Relaxed surfaces of Ca2NiSi3 (C2221)

Miller indices refer to the conventional cell with roughly a = 5.8 Å, b = 13.7 Å, c = 5.8 Å. A slab's termination, or an adsorbate's site, needn't be the most stable one. Unless it was free, the lattice is the bulk crystal's, which may come from another functional.

A (110) slab (8 Ca, 4 Ni and 12 Si atoms), relaxed in r2SCAN:
24
Lattice="5.767 0 0 0 7.524 0 0 0 23.9839" pbc="T T F"
Si 0.087 7.022 7.664
Si 1.508 3.328 7.753
Ca 2.912 0.6 7.919
Ca 4.37 4.409 7.922
Si 5.705 1.716 8.418
Ni 1.484 5.448 8.401
Ni 4.215 2.175 10.132
Si 2.841 5.88 10.132
Ca 1.391 3.194 10.719
Ca 5.757 6.995 10.683
Si 2.926 0.545 11.101
Si 4.287 4.232 11.072
Si 1.404 1.057 12.912
Si 0.043 4.744 12.883
Ca 4.274 2.095 13.265
Ca 2.874 5.818 13.301
Ni 1.332 3.114 13.852
Si 5.725 6.933 13.852
Si 2.822 3.573 15.566
Ni 4.367 7.364 15.583
Ca 1.486 0.879 16.062
Ca 0.029 4.689 16.065
Si 4.392 1.961 16.231
Si 2.971 5.791 16.32
